Relaxed structures from a DFT study of the aqueous cleavage of the Ga-N bond of Ga(OH)2(H2O)-NHGa(OH)2(H2O) (a cluster model of GaN) by NH3; 3 further explicit waters

They can include metastable forms and fragments. Learned potentials proposed many of the starting structures.

The reactants' complex (2 Ga, 18 H, 2 N and 9 O atoms, singlet), relaxed in B3LYP-D4 in a continuum of water:
31
pbc="F F F"
O 0.992 -1.842 0.448
Ga 0.484 -1.109 -1.184
O -0.656 -2.368 -1.94
O 1.89 -0.586 -2.283
N -0.462 0.587 -0.813
Ga -0.179 1.41 0.952
O 1.494 0.773 1.482
O -0.079 3.262 0.85
O -1.588 0.776 1.991
N -1.472 -2 1.775
O 3.126 1.281 -0.682
O -2.967 -2.588 -0.586
O 1.689 3.62 -1.271
H 1.363 -1.114 0.987
H -0.766 -2.235 -2.893
H 2.465 -1.33 -2.518
H -1.603 1.175 2.874
H -1.468 0.431 -0.937
H 1.767 1.091 2.354
H -0.952 3.663 0.718
H -0.2 1.267 -1.534
H -2.148 -2.272 1.031
H -1.592 -2.583 2.607
H -1.604 -0.984 2.004
H -0.505 -2.098 1.377
H 2.769 0.609 -1.312
H 2.626 1.103 0.152
H -3.539 -1.846 -0.835
H -2.15 -2.486 -1.149
H 1.026 3.577 -0.543
H 2.238 2.815 -1.125

The products' complex (2 Ga, 18 H, 2 N and 9 O atoms, singlet), relaxed in B3LYP-D4 in a continuum of water:
31
pbc="F F F"
O 0.543 -0.568 -2.281
Ga 1.304 0.795 -1.261
O 2.556 1.813 -2.153
O 2.108 0.234 0.302
N -0.283 1.912 -0.764
Ga -1.206 -1.767 1.034
O -1.898 -3.075 2.138
O -2.442 -0.588 0.319
O 0.147 -0.863 1.927
N -0.393 -2.631 -0.567
O -2.209 -0.232 -2.383
O 2.36 2.486 1.772
O -0.355 1.821 2.192
H 1.128 -0.877 -2.989
H 2.251 2.061 -3.038
H 1.456 -0.228 0.88
H -0.428 1.916 0.263
H -1.138 1.556 -1.205
H -2.711 -3.455 1.773
H -2.474 0.247 0.809
H 0.456 -1.333 2.716
H -0.165 2.885 -1.062
H -1.083 -3.183 -1.087
H 0.365 -3.268 -0.304
H -0.001 -1.919 -1.223
H -2.342 -0.361 -1.412
H -1.243 -0.375 -2.499
H 2.373 1.642 1.242
H 2.984 2.342 2.499
H 0.563 2.17 2.186
H -0.224 0.841 2.176

An intermediate (2 Ga, 18 H, 2 N and 9 O atoms, singlet), relaxed in B3LYP-D4 in a continuum of water:
31
pbc="F F F"
O 0.921 1.922 0.809
Ga 1.015 0.198 1.493
O 2.771 -0.401 1.36
O 0.281 0.092 3.195
N -0.15 -0.959 0.382
Ga -0.583 -0.3 -1.402
O -0.761 -1.768 -2.508
O 0.757 0.9 -1.859
O -1.773 2.473 0.948
N -2.282 0.717 -1.254
O 3.051 -0.58 -1.373
O 1.735 -2.973 -2.04
O -2.339 0.694 3.028
H 1.011 1.865 -0.163
H 2.897 -1.256 1.798
H 0.752 0.636 3.843
H -1.382 0.44 3.141
H 0.298 -1.877 0.284
H -0.871 -1.521 -3.439
H 0.64 1.296 -2.735
H -0.79 2.348 0.912
H -2.055 1.884 1.685
H -2.502 1.222 -2.119
H -3.082 0.111 -1.044
H -2.197 1.417 -0.482
H 3.041 -0.556 -0.385
H 2.299 0.007 -1.624
H 2.247 -2.167 -1.799
H -1.02 -1.131 0.898
H 0.844 -2.623 -2.266
H -2.775 -0.112 2.713
